Relaxed structures: Fd-3m C(111) on P42/mnm MgF2(110)

11 cells of C(111) on 3 of MgF2(110), with [2-31] along [1-10]; the film is strained by +1.8% and −4.1% in the plane and +0.2% along its normal. The learned potential PET-MAD placed the film on the substrate, for up to three pairs of terminations. DFT then relaxed up to 6 Å on each side of the interface, with the rest of the substrate held and the rest of the film rigid, and the same atoms of each slab alone.

The interface (C154F72H11Mg36), relaxed in r2SCAN+rVV10:
273
Lattice="0 6.4861 0 -9.08 0 0 0 0 50.4" pbc="T T F"
F -6.056 0.006 7.65
F -3.029 0.006 7.65
F -0.003 0.006 7.65
Mg -7.568 0.001 8.801
Mg -4.542 0.001 8.801
Mg -1.515 0.001 8.801
F -7.565 2.018 8.849
F -4.538 2.018 8.849
F -1.512 2.018 8.849
F -7.565 4.469 8.837
F -4.538 4.469 8.837
F -1.511 4.469 8.837
Mg -9.078 3.244 9.056
Mg -6.052 3.244 9.056
Mg -3.025 3.244 9.056
F -6.055 6.482 10.207
F -3.029 6.482 10.207
F -0.002 6.482 10.207
F -6.053 3.248 10.963
F -3.027 3.248 10.963
F 0 3.248 10.963
Mg -6.053 0 12.18
Mg -3.026 0 12.18
Mg 0 0 12.18
F -7.566 1.288 12.213
F -4.54 1.288 12.213
F -1.513 1.288 12.213
F -7.566 5.201 12.218
F -4.539 5.201 12.218
F -1.513 5.201 12.218
Mg -7.567 3.245 12.26
Mg -4.54 3.245 12.26
Mg -1.513 3.245 12.26
F -6.053 3.243 13.511
F -3.027 3.243 13.511
F 0 3.243 13.511
F -6.053 0 14.194
F -3.027 0 14.194
F 0 0 14.194
Mg -7.567 0 15.474
Mg -4.54 0 15.474
Mg -1.513 0 15.474
F -7.567 1.963 15.474
F -4.54 1.963 15.474
F -1.513 1.963 15.474
Mg -6.053 3.243 15.474
Mg -3.027 3.243 15.474
Mg 0 3.243 15.474
F -7.567 4.523 15.474
F -4.54 4.523 15.474
F -1.513 4.523 15.474
F -6.053 0 16.754
F -3.027 0 16.754
F 0 0 16.754
F -6.053 3.243 17.438
F -3.027 3.243 17.438
F 0 3.243 17.438
Mg -6.053 0 18.717
Mg -3.027 0 18.717
Mg 0 0 18.717
F -7.567 1.28 18.717
F -4.54 1.28 18.717
F -1.513 1.28 18.717
Mg -7.567 3.243 18.717
Mg -4.54 3.243 18.717
Mg -1.513 3.243 18.717
F -7.567 5.206 18.717
F -4.54 5.206 18.717
F -1.513 5.206 18.717
F -6.053 3.243 19.997
F -3.027 3.243 19.997
F 0 3.243 19.997
F -6.053 0 20.68
F -3.027 0 20.68
F 0 0 20.68
Mg -1.514 0.019 21.94
F -4.536 1.972 21.949
F -1.513 1.975 21.944
Mg -7.563 0.017 21.955
Mg -4.54 0.016 21.955
F -7.566 1.973 21.952
Mg -6.051 3.252 21.988
Mg -3.024 3.253 21.991
Mg 0.001 3.254 21.988
F -7.566 4.543 21.988
F -4.536 4.542 21.984
F -1.513 4.545 21.986
F -3.016 0.054 23.249
F -0.009 0.064 23.24
F -6.048 0.043 23.257
F -6.046 3.216 23.945
F -3.015 3.219 23.958
F -0.005 3.224 23.95
Mg -3.022 0.033 25.183
Mg -9.071 0.06 25.166
F -7.597 5.272 25.209
F -4.509 5.274 25.218
Mg -6.045 6.475 25.209
Mg -7.563 3.271 25.315
Mg -4.537 3.278 25.321
Mg -1.504 3.285 25.331
F -1.489 5.292 25.301
F -7.533 1.26 25.351
F -4.543 1.266 25.405
F -1.525 1.27 25.393
F -9.068 3.221 26.484
F -3.02 3.388 26.486
F -6.055 3.477 26.456
C -8.308 5.731 28.293
C -5.853 6.338 28.264
C -8.591 0.682 28.435
C -6.152 1.3 28.383
C -6.953 5.374 28.438
C -3.4 0.389 28.534
C -7.512 1.676 28.539
C -4.468 5.964 28.495
C -3.702 1.8 28.634
C -5.049 2.247 28.61
C -0.361 4.763 28.562
C -1.679 5.068 28.724
C -0.857 0.981 28.76
C -2.608 2.683 28.989
C -1.99 6.46 29.009
C -2.783 4.097 29.332
C -6.705 4.166 29.322
C -4.218 4.734 29.321
C -1.176 2.301 29.353
C -7.756 2.949 29.374
C -0.087 3.538 29.355
C -5.285 3.556 29.376
C -1.09 2.027 30.93
C -7.654 2.579 30.902
C -5.185 3.182 30.907
C -2.675 3.831 30.936
C -0.208 4.239 30.88
C -6.827 4.832 30.85
C -4.349 5.425 30.857
C -1.91 6.177 30.86
C -8.505 0.204 30.991
C -5.999 0.786 30.985
C -3.513 1.438 30.999
C -4.623 0.406 31.234
C -7.109 6.293 31.205
C -0.508 5.716 31.266
C -2.16 1.042 31.398
C -8.767 1.593 31.375
C -6.274 2.167 31.375
C -3.8 2.808 31.396
C -2.973 5.179 31.43
C -1.329 3.385 31.457
C -7.928 3.937 31.463
C -5.462 4.535 31.459
C -4.627 0.446 32.959
C -2.151 1.035 32.959
C -8.755 1.625 32.959
C -6.278 2.215 32.959
C -3.802 2.804 32.959
C -1.326 3.394 32.959
C -7.929 3.983 32.959
C -5.453 4.573 32.959
C -2.977 5.163 32.959
C -0.5 5.752 32.959
C -7.104 6.342 32.959
C -3.252 0.056 33.475
C -0.776 0.645 33.475
C -7.379 1.235 33.475
C -4.903 1.825 33.475
C -2.427 2.414 33.475
C -9.03 3.004 33.475
C -6.554 3.593 33.475
C -4.077 4.183 33.475
C -1.601 4.773 33.475
C -8.205 5.362 33.475
C -5.729 5.952 33.475
C -3.252 0.053 35.018
C -0.775 0.642 35.018
C -7.379 1.232 35.018
C -4.903 1.822 35.018
C -2.426 2.411 35.018
C -9.03 3.001 35.018
C -6.553 3.59 35.018
C -4.077 4.18 35.018
C -1.601 4.77 35.018
C -8.204 5.359 35.018
C -5.728 5.949 35.018
C -8.48 0.252 35.534
C -6.004 0.842 35.534
C -3.527 1.431 35.534
C -1.051 2.021 35.534
C -7.654 2.611 35.534
C -5.178 3.2 35.534
C -2.702 3.79 35.534
C -0.225 4.38 35.534
C -6.829 4.969 35.534
C -4.353 5.559 35.534
C -1.876 6.149 35.534
C -8.479 0.249 37.077
C -6.003 0.839 37.077
C -3.527 1.428 37.077
C -1.05 2.018 37.077
C -7.654 2.608 37.077
C -5.178 3.197 37.077
C -2.701 3.787 37.077
C -0.225 4.377 37.077
C -6.829 4.966 37.077
C -4.352 5.556 37.077
C -1.876 6.146 37.077
C -4.628 0.449 37.593
C -2.151 1.038 37.593
C -8.755 1.628 37.593
C -6.279 2.218 37.593
C -3.802 2.807 37.593
C -1.326 3.397 37.593
C -7.93 3.987 37.593
C -5.453 4.576 37.593
C -2.977 5.166 37.593
C -0.501 5.755 37.593
C -7.104 6.345 37.593
C -4.625 0.455 39.13
C -2.149 1.045 39.13
C -8.753 1.635 39.13
C -6.276 2.224 39.13
C -3.8 2.814 39.13
C -1.324 3.404 39.13
C -7.927 3.993 39.13
C -5.451 4.583 39.13
C -2.975 5.172 39.13
C -0.498 5.762 39.13
C -7.102 6.352 39.13
C -3.25 0.068 39.644
C -0.773 0.658 39.644
C -7.377 1.247 39.644
C -4.901 1.837 39.644
C -2.424 2.426 39.644
C -9.028 3.016 39.644
C -6.551 3.606 39.644
C -4.075 4.195 39.644
C -1.599 4.785 39.644
C -8.202 5.375 39.644
C -5.726 5.964 39.644
C -3.247 0.073 41.187
C -0.77 0.663 41.187
C -7.374 1.252 41.187
C -4.897 1.842 41.187
C -2.421 2.432 41.187
C -9.025 3.021 41.187
C -6.548 3.611 41.187
C -4.072 4.201 41.187
C -1.596 4.79 41.187
C -8.199 5.38 41.187
C -5.723 5.97 41.187
C -8.472 0.278 41.673
C -5.996 0.868 41.673
C -3.52 1.457 41.673
C -1.043 2.047 41.673
C -7.647 2.637 41.673
C -5.171 3.226 41.673
C -2.694 3.816 41.673
C -0.218 4.406 41.673
C -6.822 4.995 41.673
C -4.345 5.585 41.673
C -1.869 6.175 41.673
H -8.47 0.283 42.773
H -5.993 0.872 42.773
H -3.517 1.462 42.773
H -1.04 2.052 42.773
H -7.644 2.641 42.773
H -5.168 3.231 42.773
H -2.691 3.821 42.773
H -0.215 4.41 42.773
H -6.819 5 42.773
H -4.342 5.589 42.773
H -1.866 6.179 42.773

The strained slab of Fd-3m C(111) alone (C154H11), relaxed in r2SCAN+rVV10:
165
Lattice="0 6.4861 0 -9.08 0 0 0 0 28" pbc="T T F"
C -7.643 0.965 6.933
C -6.58 1.901 6.936
C -6.845 3.312 6.914
C -8.261 3.717 6.924
C -8.53 5.128 6.946
C -7.468 6.059 6.936
C -2.462 0.788 6.987
C -3.565 6.253 6.993
C -2.688 2.118 7.178
C -0.168 2.773 7.168
C -5.858 4.25 7.176
C -3.34 4.924 7.175
C -8.935 1.368 7.569
C -6.182 5.651 7.58
C -4.862 0.13 7.704
C -1.167 0.426 7.694
C -5.313 1.573 7.711
C -1.524 3.083 7.662
C -4.505 3.961 7.681
C -2.016 4.52 7.745
C -0.722 5.462 7.723
C -4.021 2.508 7.754
C -1.688 0.566 9.236
C -8.422 1.177 9.213
C -5.835 1.731 9.233
C -6.652 5.814 9.191
C -3.491 2.33 9.3
C -1.021 2.93 9.282
C -7.54 3.496 9.349
C -4.955 4.121 9.274
C -2.511 4.671 9.287
C -0.168 5.288 9.259
C -4.305 6.471 9.251
C -6.981 0.757 9.636
C -2.058 1.93 9.748
C -8.655 2.544 9.731
C -6.142 3.123 9.705
C -7.811 4.88 9.667
C -2.849 6.074 9.679
C -0.371 0.179 9.817
C -4.523 1.345 9.837
C -3.645 3.712 9.821
C -1.198 4.302 9.84
C -5.314 5.47 9.797
C -0.375 0.176 11.319
C -6.979 0.766 11.319
C -4.502 1.355 11.319
C -2.026 1.945 11.319
C -8.629 2.535 11.319
C -6.153 3.124 11.319
C -3.677 3.714 11.319
C -1.2 4.304 11.319
C -7.804 4.893 11.319
C -5.328 5.483 11.319
C -2.851 6.072 11.319
C -5.603 0.376 11.835
C -3.127 0.965 11.835
C -0.65 1.555 11.835
C -7.254 2.144 11.835
C -4.778 2.734 11.835
C -2.301 3.324 11.835
C -8.905 3.913 11.835
C -6.429 4.503 11.835
C -3.952 5.093 11.835
C -1.476 5.682 11.835
C -8.079 6.272 11.835
C -5.603 0.373 13.378
C -3.126 0.962 13.378
C -0.65 1.552 13.378
C -7.254 2.142 13.378
C -4.777 2.731 13.378
C -2.301 3.321 13.378
C -8.905 3.91 13.378
C -6.428 4.5 13.378
C -3.952 5.09 13.378
C -1.475 5.679 13.378
C -8.079 6.269 13.378
C -1.751 0.572 13.894
C -8.355 1.162 13.894
C -5.878 1.751 13.894
C -3.402 2.341 13.894
C -0.926 2.931 13.894
C -7.529 3.52 13.894
C -5.053 4.11 13.894
C -2.576 4.7 13.894
C -0.1 5.289 13.894
C -6.704 5.879 13.894
C -4.227 6.469 13.894
C -1.751 0.569 15.437
C -8.354 1.159 15.437
C -5.878 1.748 15.437
C -3.401 2.338 15.437
C -0.925 2.928 15.437
C -7.529 3.517 15.437
C -5.052 4.107 15.437
C -2.576 4.697 15.437
C -0.1 5.286 15.437
C -6.703 5.876 15.437
C -4.227 6.466 15.437
C -0.375 0.179 15.953
C -6.979 0.769 15.953
C -4.503 1.358 15.953
C -2.026 1.948 15.953
C -8.63 2.538 15.953
C -6.154 3.127 15.953
C -3.677 3.717 15.953
C -1.201 4.306 15.953
C -7.804 4.896 15.953
C -5.328 5.486 15.953
C -2.852 6.075 15.953
C -0.373 0.186 17.49
C -6.976 0.775 17.49
C -4.5 1.365 17.49
C -2.024 1.955 17.49
C -8.627 2.544 17.49
C -6.151 3.134 17.49
C -3.675 3.724 17.49
C -1.198 4.313 17.49
C -7.802 4.903 17.49
C -5.326 5.492 17.49
C -2.849 6.082 17.49
C -5.601 0.388 18.005
C -3.124 0.978 18.005
C -0.648 1.567 18.005
C -7.252 2.157 18.005
C -4.775 2.746 18.005
C -2.299 3.336 18.005
C -8.903 3.926 18.005
C -6.426 4.515 18.005
C -3.95 5.105 18.005
C -1.474 5.695 18.005
C -8.077 6.284 18.005
C -5.598 0.393 19.547
C -3.121 0.983 19.547
C -0.645 1.572 19.547
C -7.248 2.162 19.547
C -4.772 2.752 19.547
C -2.296 3.341 19.547
C -8.899 3.931 19.547
C -6.423 4.521 19.547
C -3.947 5.11 19.547
C -1.47 5.7 19.547
C -8.074 6.29 19.547
C -4.22 0.008 20.034
C -1.743 0.598 20.034
C -8.347 1.188 20.034
C -5.871 1.777 20.034
C -3.394 2.367 20.034
C -0.918 2.957 20.034
C -7.522 3.546 20.034
C -5.045 4.136 20.034
C -2.569 4.726 20.034
C -0.093 5.315 20.034
C -6.696 5.905 20.034
H -4.217 0.013 21.134
H -1.74 0.603 21.134
H -8.344 1.192 21.134
H -5.868 1.782 21.134
H -3.391 2.372 21.134
H -0.915 2.961 21.134
H -7.519 3.551 21.134
H -5.042 4.141 21.134
H -2.566 4.73 21.134
H -0.09 5.32 21.134
H -6.693 5.909 21.134
